Relaxed surfaces of MnNiGa (P63/mmc)

Miller indices refer to the conventional cell with roughly a = 4.1 Å, c = 5.2 Å. A slab's termination, or an adsorbate's site, needn't be the most stable one. Unless it was free, the lattice is the bulk crystal's, which may come from another functional.

A (11-20) slab (10 Ga, 10 Mn and 10 Ni atoms, net moment 40.8 μB), relaxed in r2SCAN:
30
Lattice="5.3287 0 0 0 7.1113 0 0 0 22.4914" pbc="T T F"
Ga 1.332 2.299 7
Ga 3.997 4.813 7
Mn 0 0 7.211
Mn 2.664 0 7.211
Ni 3.997 2.416 7.2
Ni 1.332 4.695 7.2
Ni 1.332 1.197 9.215
Ga 3.997 1.185 9.203
Mn 0 3.556 9.152
Mn 2.664 3.556 9.152
Ga 1.332 5.926 9.203
Ni 3.997 5.915 9.215
Mn 0 0 11.246
Mn 2.664 0 11.246
Ga 1.332 2.392 11.246
Ni 3.997 2.36 11.246
Ga 3.997 4.719 11.246
Ni 1.332 4.752 11.246
Ni 1.332 1.197 13.277
Ga 3.997 1.185 13.288
Mn 0 3.556 13.339
Mn 2.664 3.556 13.339
Ga 1.332 5.926 13.288
Ni 3.997 5.915 13.277
Mn 0 0 15.28
Mn 2.664 0 15.28
Ni 3.997 2.416 15.292
Ni 1.332 4.695 15.292
Ga 1.332 2.299 15.492
Ga 3.997 4.813 15.492
